Relaxed point defects in Gd2SiCrO8 (I-4m2)

Each is one defect in a periodic cell, named by the atoms that it adds and removes. Nearby atoms may have rearranged, and its site needn't be the most stable one. Unless it was free, the lattice is the bulk crystal's, which may come from another functional.

One interstitial Cu atom (Cr4CuGd8O32Si4, net moment 1 μB), relaxed in r2SCAN with the lattice free:
49
Lattice="-7.1586 0.0344 -6.2239 0.0345 -7.1586 -6.224 14.3847 -14.3873 12.4492" pbc="T T T"
Gd -3.518 -7.141 -7.789
O -3.552 -4.842 -7.3
Si -3.554 -3.604 -6.226
O -2.235 -7.154 -5.662
Gd 0.065 -10.724 -4.661
O 0.075 -8.409 -4.17
O 0.065 -5.857 -4.139
O -3.541 -1.265 -3.692
Si 0.104 -7.139 -3.128
Gd -3.554 -3.533 -3.138
O 1.402 -10.709 -2.655
O -1.247 -3.568 -2.574
O 1.342 -7.14 -2.054
Gd 3.528 -14.188 -1.565
Cr 0.037 -3.571 -1.565
O 3.638 -11.991 -1.067
O 3.651 -9.451 -1.069
O 0.025 -4.862 -0.562
O 0.035 -2.288 -0.556
Gd 7.26 -21.492 0.009
Si 3.647 -10.714 -0.019
Gd 0.109 -7.148 0.049
O 4.945 -14.329 0.486
O 2.369 -7.199 0.55
O 4.919 -10.734 1.024
O 2.323 -3.6 1.009
Gd 7.257 -17.918 1.532
Cr 3.644 -7.182 1.571
O 7.233 -15.613 2.071
O 7.234 -13.075 2.059
O 3.633 -8.446 2.609
O 3.616 -5.874 2.558
Gd 3.647 -10.803 3.047
Si 7.213 -14.342 3.114
O 5.94 -10.787 3.617
O 8.554 -17.913 3.657
O 5.941 -7.21 4.131
O 8.49 -14.332 4.162
Cr 7.315 -10.851 4.659
Cu 5.508 -9.044 4.664
O 10.865 -16.67 5.189
O 7.252 -9.476 5.703
O 7.207 -12.096 5.75
O 9.531 -14.342 6.761
O 12.101 -17.961 7.265
O 9.54 -10.77 7.26
Cr 10.839 -14.372 7.748
O 10.857 -13.097 8.769
O 13.108 -14.38 10.388
